Relaxed structures from a DFT study of anatase TiO2 with 1 Zn for Ti and 1 O vacancy in 8 formula units; lowest arrangement found, stress-free

They can include metastable forms, forms that only their symmetry keeps from distorting, and reference structures, such as a clean host or a free molecule. Many lattices were held, and may come from another functional. Learned potentials proposed many of the starting structures, and made any amorphous part.

A crystal, started in the anatase structure (Ti7ZnO15), relaxed in PBEsol with the lattice free:
{"group": "Cm", "cell": {"a": 7.763, "b": 7.388, "c": 9.941, "beta": 91.28}, "sites": [["O", "2a", 0.0282, 0, 0.2908], ["O", "2a", 0.0487, 0.5, 0.2837], ["O", "2a", 0.1123, 0, 0.6235], ["O", "2a", 0.2463, 0.5, 0.9815], ["O", "2a", 0.2555, 0.5, 0.5431], ["O", "2a", 0.2769, 0, 0.9595], ["O", "2a", 0.4706, 0, 0.6688], ["O", "4b", 0.0135, 0.2372, 0.0452], ["O", "4b", 0.2533, 0.2521, 0.8046], ["O", "4b", 0.2713, 0.2394, 0.204], ["O", "4b", 0.4775, 0.2415, 0.4429], ["Ti", "2a", 0.0342, 0.5, 0.4838], ["Ti", "2a", 0.2721, 0, 0.7617], ["Ti", "2a", 0.4745, 0.5, 0.4799], ["Ti", "4b", 0.0124, 0.2511, 0.2351], ["Ti", "4b", 0.2638, 0.2537, 0.0037], ["Zn", "2a", 0.21, 0.5, 0.7569]]}

A crystal, started in the anatase structure (Ti7ZnO15), relaxed in r2SCAN+rVV10 with the lattice free:
{"group": "Cm", "cell": {"a": 7.739, "b": 7.401, "c": 9.935, "beta": 91.47}, "sites": [["O", "2a", 0.028, 0, 0.2916], ["O", "2a", 0.0476, 0.5, 0.2832], ["O", "2a", 0.1125, 0, 0.6247], ["O", "2a", 0.2366, 0.5, 0.9807], ["O", "2a", 0.2553, 0.5, 0.5428], ["O", "2a", 0.2749, 0, 0.9601], ["O", "2a", 0.4734, 0, 0.6699], ["O", "4b", 0.0116, 0.2333, 0.045], ["O", "4b", 0.2599, 0.2524, 0.8041], ["O", "4b", 0.2703, 0.2398, 0.2038], ["O", "4b", 0.4763, 0.2412, 0.4431], ["Ti", "2a", 0.0326, 0.5, 0.4844], ["Ti", "2a", 0.2744, 0, 0.7625], ["Ti", "2a", 0.4746, 0.5, 0.4803], ["Ti", "4b", 0.0131, 0.2509, 0.2352], ["Ti", "4b", 0.2625, 0.2544, 0.0026], ["Zn", "2a", 0.2154, 0.5, 0.7563]]}

A crystal, started in the anatase structure (Ti7ZnO15), relaxed in LDA with the lattice free:
{"group": "Cm", "cell": {"a": 7.674, "b": 7.33, "c": 9.861, "beta": 91.68}, "sites": [["O", "2a", 0.0316, 0, 0.2916], ["O", "2a", 0.0514, 0.5, 0.2844], ["O", "2a", 0.1123, 0, 0.6231], ["O", "2a", 0.2401, 0.5, 0.9805], ["O", "2a", 0.254, 0.5, 0.5442], ["O", "2a", 0.2744, 0, 0.9598], ["O", "2a", 0.4719, 0, 0.6698], ["O", "4b", 0.0121, 0.2355, 0.0451], ["O", "4b", 0.2555, 0.2528, 0.804], ["O", "4b", 0.2708, 0.24, 0.2041], ["O", "4b", 0.474, 0.2414, 0.4417], ["Ti", "2a", 0.0309, 0.5, 0.4844], ["Ti", "2a", 0.2728, 0, 0.7624], ["Ti", "2a", 0.4726, 0.5, 0.4794], ["Ti", "4b", 0.0193, 0.2507, 0.2356], ["Ti", "4b", 0.2624, 0.2538, 0.0037], ["Zn", "2a", 0.2124, 0.5, 0.7562]]}
